Relaxed surfaces of Te2Co3Cu3O12 (R-3)

Miller indices refer to the conventional cell with roughly a = 13.6 Å, c = 8.3 Å. A slab's termination, or an adsorbate's site, needn't be the most stable one. Unless it was free, the lattice is the bulk crystal's, which may come from another functional.

A (0001) slab (18 Co, 18 Cu, 72 O and 12 Te atoms, net moment 46 μB), relaxed in r2SCAN+U with the first 40 atoms held:
120
Lattice="13.4279 0 0 6.714 11.6289 0 0 0 21.9808" pbc="T T F"
O 1.589 0.371 5.999
O 12.304 1.19 6.002
O 6.239 10.062 5.999
O 13.594 3.681 6.35
O 9.818 9.639 6.35
O 16.867 9.928 6.345
O 15.011 6.612 6.423
O 11.642 6.95 6.422
O 13.616 9.698 6.412
O 8.538 0.624 6.476
O 2.98 3.915 6.475
O 8.607 7.086 6.474
Co 13.308 5.61 6.785
Te 10.09 5.821 6.817
Te 16.766 5.83 6.818
Co 15.339 8.72 6.787
Co 11.629 8.926 6.786
Te 13.42 11.603 6.825
Cu 12.038 2.8 6.884
Cu 18.407 9.028 6.885
Cu 9.828 11.428 6.884
Te 20.139 11.626 7.009
Cu 10.276 0.029 7.092
Co 8.412 2.528 7.13
Cu 1.6 2.71 7.096
Co 4.691 3.073 7.13
Co 7.026 6.022 7.131
Cu 8.259 8.882 7.096
O 6.399 2.039 7.276
O 8.454 4.52 7.277
O 5.282 5.06 7.277
O 11.585 4.476 7.474
O 17.188 7.794 7.477
O 11.508 10.991 7.472
O 3.189 1.589 7.754
O 10.45 1.97 7.752
O 6.491 8.069 7.755
O 13.776 1.59 8.094
O 7.921 10.528 8.093
O 18.588 11.13 8.096
O 16.516 5.634 8.702
O 10.056 6.127 8.729
O 12.085 8.691 8.712
O 13.698 11.477 8.715
O 13.302 6.091 8.762
O 14.943 8.521 8.752
O 8.321 2.57 9.214
O 4.77 3.112 9.229
O 7.034 5.913 9.223
Cu 11.979 4.838 9.445
Co 5.036 5.148 9.442
Cu 16.668 7.952 9.431
Cu 11.77 10.469 9.4
O 9.648 0.09 9.505
Co 6.433 1.793 9.45
O 1.977 3.204 9.534
Co 8.653 4.672 9.461
O 8.511 8.293 9.533
Te 10.068 1.931 9.728
Te 6.7 7.738 9.745
Te 3.356 1.909 9.755
Cu 10.283 7.71 9.84
Te 13.454 7.76 9.761
O 4.743 0.614 10.008
O 10.495 3.774 9.953
O 4.891 7.197 9.953
Co 8.36 10.326 10.012
Co 13.716 2.102 10.068
Cu 15.217 5.027 10.081
Cu 14.915 10.647 10.082
Co 18.199 10.823 10.068
O 1.953 0.683 10.263
O 11.808 1.317 10.254
O 6.418 9.581 10.278
O 14.845 6.835 10.736
O 13.519 9.461 10.729
O 10.363 9.662 10.657
O 13.145 4.043 10.829
O 11.901 7.129 10.768
O 16.823 9.378 10.817
O 6.368 2.296 11.386
O 8.277 4.352 11.423
O 5.508 4.972 11.401
O 9.66 1.913 11.712
O 3.488 2.259 11.732
O 6.902 7.429 11.709
O 15.353 4.563 12.003
O 15.302 11.043 12.003
O 13.769 1.811 12.176
O 18.46 10.952 12.218
Co 11.804 1.314 12.304
Cu 9.872 3.78 12.309
Co 6.406 9.435 12.344
O 8.307 10.299 12.301
Co 1.985 0.785 12.351
Cu 5.138 1.178 12.433
Cu 5.187 6.603 12.369
Te 6.698 3.851 12.525
Te 10.186 9.704 12.547
Cu 8.121 1.08 12.608
Cu 3.58 4.061 12.576
Te 13.403 3.925 12.747
Cu 8.401 6.454 12.701
Co 15.223 6.586 12.7
Co 11.481 6.74 12.701
Te 16.79 9.668 12.729
Co 13.622 9.94 12.698
O 9.681 7.91 12.824
O 10.059 5.481 12.915
O 11.529 3.218 12.965
O 13.208 5.886 13.034
O 4.829 8.34 13.02
O 15.195 8.533 13.021
O 10.423 11.546 13.013
O 3.635 5.866 13.098
O 11.878 9.139 13.141
O 6.591 0.216 13.162
O 7.825 2.658 13.512
O 5.076 3.414 13.46
O 7.092 5.38 13.55
